Relaxed crystal structures

Na3Sr2SbO6 (Fddd), relaxed in r2SCAN:
{"group": "Fddd", "origin": 2, "cell": {"a": 6.524, "b": 10.176, "c": 19.934}, "sites": [["Sb", "8a", 0.125, 0.125, 0.125], ["Na", "8b", 0.125, 0.125, 0.625], ["Na", "16g", 0.125, 0.125, 0.2918], ["Sr", "16g", 0.125, 0.125, 0.4611], ["O", "16f", 0.125, 0.323, 0.125], ["O", "32h", 0.3492, 0.1295, 0.1972]]}

Li3Sr2SbO6 (Fddd), relaxed in r2SCAN:
{"group": "Fddd", "origin": 2, "cell": {"a": 6.176, "b": 9.507, "c": 20.39}, "sites": [["Sb", "8a", 0.125, 0.125, 0.125], ["Li", "8b", 0.125, 0.125, 0.625], ["Li", "16g", 0.125, 0.125, 0.3157], ["Sr", "16g", 0.125, 0.125, 0.4657], ["O", "16f", 0.125, 0.3378, 0.125], ["O", "32h", 0.3641, 0.1161, 0.1925]]}

Na3Sr2TaO6 (Fddd), relaxed in r2SCAN:
{"group": "Fddd", "origin": 2, "cell": {"a": 6.534, "b": 10.114, "c": 19.908}, "sites": [["Ta", "8a", 0.125, 0.125, 0.125], ["Na", "8b", 0.125, 0.125, 0.625], ["Na", "16g", 0.125, 0.125, 0.2917], ["Sr", "16g", 0.125, 0.125, 0.4602], ["O", "16f", 0.125, 0.3238, 0.125], ["O", "32h", 0.3469, 0.131, 0.1968]]}

NaSrBO3 (P21/c), relaxed in r2SCAN:
{"group": "P2_1/c", "cell": {"a": 5.319, "b": 9.241, "c": 6.034, "beta": 100.67}, "sites": [["Sr", "4e", 0.7463, 0.0859, 0.2169], ["Na", "4e", 0.2432, 0.2586, 0.9649], ["B", "4e", 0.7477, 0.4191, 0.2389], ["O", "4e", 0.7725, 0.5607, 0.3118], ["O", "4e", 0.9295, 0.355, 0.1354], ["O", "4e", 0.5402, 0.3419, 0.2828]]}

Na2Sr2CaSnO6 (Fddd), relaxed in r2SCAN:
{"group": "Fddd", "origin": 2, "cell": {"a": 6.637, "b": 9.75, "c": 20.738}, "sites": [["Sn", "8a", 0.125, 0.125, 0.125], ["Ca", "8b", 0.125, 0.125, 0.625], ["Na", "16g", 0.125, 0.125, 0.2905], ["Sr", "16g", 0.125, 0.125, 0.4593], ["O", "16f", 0.125, 0.345, 0.125], ["O", "32h", 0.3598, 0.125, 0.1967]]}

Na6Sr4TaSbO12 (F222), relaxed in r2SCAN:
{"group": "F222", "cell": {"a": 6.528, "b": 10.147, "c": 19.922}, "sites": [["Sb", "4a", 0, 0, 0], ["Ta", "4d", 0.25, 0.25, 0.75], ["Na", "4b", 0, 0, 0.5], ["Na", "4c", 0.25, 0.25, 0.25], ["Na", "8g", 0, 0, 0.167], ["Na", "8h", 0.25, 0.25, 0.5834], ["Sr", "8g", 0, 0, 0.3354], ["Sr", "8h", 0.25, 0.25, 0.4141], ["O", "8f", 0, 0.1984, 0], ["O", "8i", 0.25, 0.5516, 0.25], ["O", "16k", 0.2238, 0.004, 0.0724], ["O", "16k", 0.5277, 0.7432, 0.6783]]}

SrZnBeO3 (Cc), relaxed in r2SCAN:
{"group": "Cc", "cell": {"a": 9.883, "b": 5.574, "c": 5.102, "beta": 90.23}, "sites": [["Sr", "4a", 0.99, 0.2846, 0.52], ["Zn", "4a", 0.1788, 0.1828, 0.0363], ["Be", "4a", 0.8174, 0.1565, 0.0292], ["O", "4a", 0.2182, 0.1406, 0.4107], ["O", "4a", 0.7888, 0.0871, 0.3421], ["O", "4a", 0.9821, 0.2509, 0.0118]]}

LiSrGaO3 (Cc), relaxed in r2SCAN:
{"group": "Cc", "cell": {"a": 10.702, "b": 5.771, "c": 5.24, "beta": 90.15}, "sites": [["Sr", "4a", 0, 0.2869, 0.5], ["Li", "4a", 0.1789, 0.1609, 0.025], ["Ga", "4a", 0.8158, 0.176, 0.0167], ["O", "4a", 0.1974, 0.1392, 0.3841], ["O", "4a", 0.7977, 0.1193, 0.368], ["O", "4a", 0.9813, 0.276, -0.0141]]}

NaSrGaO3 (Cc), relaxed in r2SCAN:
{"group": "Cc", "cell": {"a": 11.2, "b": 6.402, "c": 5.195, "beta": 89.33}, "sites": [["Sr", "4a", 0.165, 0.3121, 0], ["Na", "4a", 0.8449, 0.3359, 0.0045], ["Ga", "4a", -0.0059, 0.1631, 0.5295], ["O", "4a", 0.14, 0.3032, 0.4836], ["O", "4a", 0.8616, 0.3128, 0.4577], ["O", "4a", -0.0055, 0.1029, 0.8847]]}

NaSrGaO3 (Pna21), relaxed in r2SCAN:
{"group": "Pna2_1", "cell": {"a": 6.553, "b": 10.626, "c": 5.175}, "sites": [["Sr", "4a", 0.3869, 0.1178, 0], ["Na", "4a", 0.287, 0.7995, 0.0084], ["Ga", "4a", 0.1499, -0.0212, 0.5324], ["O", "4a", 0.3648, 0.0936, 0.4914], ["O", "4a", 0.2551, 0.8236, 0.4588], ["O", "4a", 0.0956, -0.0265, 0.8893]]}
